Relaxed structures: Pm-3m NiAl(110) on Pm-3m BaNbO3(110)

2 cells of NiAl(110) on 1 of BaNbO3(110), with [1-10] along [001]; the film is strained by +1.1% and +1.1% in the plane and −0.4% along its normal. The learned potential PET-MAD placed the film on the substrate, for up to three pairs of terminations. DFT then relaxed up to 6 Å on each side of the interface, with the rest of the substrate held and the rest of the film rigid, and the same atoms of each slab alone.

The interface (12 Al, 4 Ba, 4 Nb, 12 Ni and 12 O atoms), relaxed in r2SCAN+rVV10:
44
Lattice="4.0871 0 0 0 5.78 0 0 0 35.84" pbc="T T F"
O 2.045 1.558 6.516
Ba 0 2.951 7.591
Nb 2.041 0.18 7.715
O 0.003 5.768 7.75
O 2.043 4.267 9.117
O 2.044 1.361 9.284
O 0 2.889 10.608
Nb 2.045 2.888 10.609
Ba 4.085 5.751 10.606
O 2.044 1.445 12.069
O 2.044 4.335 12.069
Ba 0 2.858 13.501
Nb 2.042 5.75 13.511
O 4.086 5.769 13.503
O 2.042 4.205 14.825
O 2.042 1.347 15.009
O 4.085 2.821 16.271
Nb 2.043 2.93 16.364
Ba 4.085 0.026 16.506
O 2.04 4.45 17.516
Al 2.035 1.527 19.294
Al 2.035 4.44 19.339
Ni 4.079 2.904 19.575
Ni 4.079 0.144 19.663
Ni 2.035 0.102 21.436
Ni 2.034 2.968 21.41
Al 4.078 4.397 21.433
Al 4.078 1.557 21.502
Ni 4.077 0.075 23.429
Al 2.034 4.417 23.434
Al 2.034 1.536 23.455
Ni 4.077 2.988 23.459
Ni 2.033 0.086 25.472
Al 4.077 1.532 25.463
Ni 2.033 2.976 25.472
Al 4.077 4.422 25.463
Ni 4.078 0.086 27.427
Ni 4.078 2.976 27.427
Al 2.034 1.532 27.482
Al 2.034 4.422 27.482
Ni 2.034 0.087 29.389
Ni 2.034 2.977 29.389
Al 4.078 1.532 29.518
Al 4.078 4.422 29.518

The strained slab of Pm-3m NiAl(110) alone (12 Al and 12 Ni atoms), relaxed in r2SCAN+rVV10:
24
Lattice="4.0871 0 0 0 5.78 0 0 0 24" pbc="T T F"
Al 2.032 1.466 6.884
Al 2.032 4.356 6.884
Ni 4.075 0.021 7.074
Ni 4.075 2.911 7.074
Ni 2.031 0.021 8.985
Al 4.075 1.466 8.966
Ni 2.031 2.911 8.985
Al 4.075 4.356 8.966
Ni 4.074 0.021 10.969
Al 2.031 1.466 10.986
Ni 4.074 2.911 10.969
Al 2.031 4.356 10.986
Ni 2.029 0.021 13.007
Al 4.072 1.466 12.997
Ni 2.029 2.91 13.007
Al 4.072 4.356 12.997
Ni 4.074 0.021 14.962
Al 2.03 1.466 15.016
Ni 4.074 2.91 14.962
Al 2.03 4.356 15.016
Ni 2.03 0.021 16.924
Ni 2.03 2.911 16.924
Al 4.074 1.467 17.053
Al 4.074 4.357 17.053
